Relaxed surfaces of Ga3Sn2Ni2Rh2 (P4/nmm)

Miller indices refer to the conventional cell with roughly a = 4.3 Å, c = 15.0 Å. A slab's termination, or an adsorbate's site, needn't be the most stable one. Unless it was free, the lattice is the bulk crystal's, which may come from another functional.

A (001) slab (6 Ga, 4 Ni, 4 Rh and 4 Sn atoms), relaxed in RPBE:
18
Lattice="4.4506 0 0 0 4.4506 0 0 0 26.1948" pbc="T T F"
Sn 3.338 1.113 6.985
Sn 1.113 3.338 6.985
Rh 1.113 1.113 8.91
Ni 3.338 3.338 8.884
Ga 3.338 1.113 10.191
Ga 1.113 3.338 10.191
Ni 1.113 1.113 11.695
Rh 3.338 3.338 11.71
Ga 3.338 1.113 13.097
Ga 1.113 3.338 13.097
Rh 1.113 1.113 14.485
Ni 3.338 3.338 14.5
Ga 3.338 1.113 16.004
Ga 1.113 3.338 16.004
Ni 1.113 1.113 17.311
Rh 3.338 3.338 17.285
Sn 3.338 1.113 19.21
Sn 1.113 3.338 19.21

A (001) slab with H added as an adsorbate (12 Ga, 1 H, 8 Ni, 8 Rh and 8 Sn atoms), relaxed in RPBE with the first 20 atoms held:
37
Lattice="4.4506 4.4506 0 -4.4506 4.4506 0 0 0 26.1948" pbc="T T F"
Sn -1.113 1.113 5.735
Sn -3.338 3.338 5.735
Sn 1.113 3.338 5.735
Sn -1.113 5.563 5.735
Ni -1.113 3.338 7.634
Ni 3.338 3.338 7.634
Rh 1.113 1.113 7.66
Rh 1.113 5.563 7.66
Ga -1.113 1.113 8.941
Ga -3.338 3.338 8.941
Ga 1.113 3.338 8.941
Ga -1.113 5.563 8.941
Ni 1.113 1.113 10.445
Ni 1.113 5.563 10.445
Rh -1.113 3.338 10.46
Rh 3.338 3.338 10.46
Ga -1.113 1.113 11.847
Ga -3.338 3.338 11.847
Ga 1.113 3.338 11.847
Ga -1.113 5.563 11.847
Rh -3.338 5.55 13.244
Rh 1.113 5.577 13.244
Ni -1.139 3.338 13.26
Ni -1.087 7.789 13.26
Ga 1.113 3.338 14.651
Ga -1.113 1.113 14.765
Ga -3.338 3.338 14.79
Ga -1.113 5.563 14.765
Ni 1.113 1.137 16.077
Rh -1.078 3.338 16.054
Rh 3.304 3.338 16.054
Ni 1.113 5.539 16.077
Sn 1.113 3.338 17.668
Sn -1.113 1.113 17.976
Sn -3.338 3.338 17.969
Sn -1.113 5.563 17.976
H 1.113 3.338 19.417

A (001) slab with H added as an adsorbate (12 Ga, 1 H, 8 Ni, 8 Rh and 8 Sn atoms), relaxed in RPBE with the first 20 atoms held:
37
Lattice="4.4506 4.4506 0 -4.4506 4.4506 0 0 0 26.1948" pbc="T T F"
Sn -1.113 1.113 5.735
Sn -3.338 3.338 5.735
Sn 1.113 3.338 5.735
Sn -1.113 5.563 5.735
Ni -1.113 3.338 7.634
Ni 3.338 3.338 7.634
Rh 1.113 1.113 7.66
Rh 1.113 5.563 7.66
Ga -1.113 1.113 8.941
Ga -3.338 3.338 8.941
Ga 1.113 3.338 8.941
Ga -1.113 5.563 8.941
Ni 1.113 1.113 10.445
Ni 1.113 5.563 10.445
Rh -1.113 3.338 10.46
Rh 3.338 3.338 10.46
Ga -1.113 1.113 11.847
Ga -3.338 3.338 11.847
Ga 1.113 3.338 11.847
Ga -1.113 5.563 11.847
Rh 1.113 1.113 13.246
Rh 1.113 5.563 13.217
Ni -1.113 3.338 13.261
Ni 3.338 3.338 13.261
Ga 1.113 3.359 14.748
Ga -1.091 5.563 14.748
Ga 3.317 5.563 14.748
Ga 1.113 7.767 14.748
Ni 1.113 1.113 15.98
Ni 1.113 5.563 16.037
Rh -1.113 3.338 16.062
Rh 3.338 3.338 16.062
H 1.113 1.113 17.518
Sn 1.113 3.387 17.961
Sn -1.064 5.563 17.961
Sn 3.289 5.563 17.961
Sn 1.113 7.74 17.961
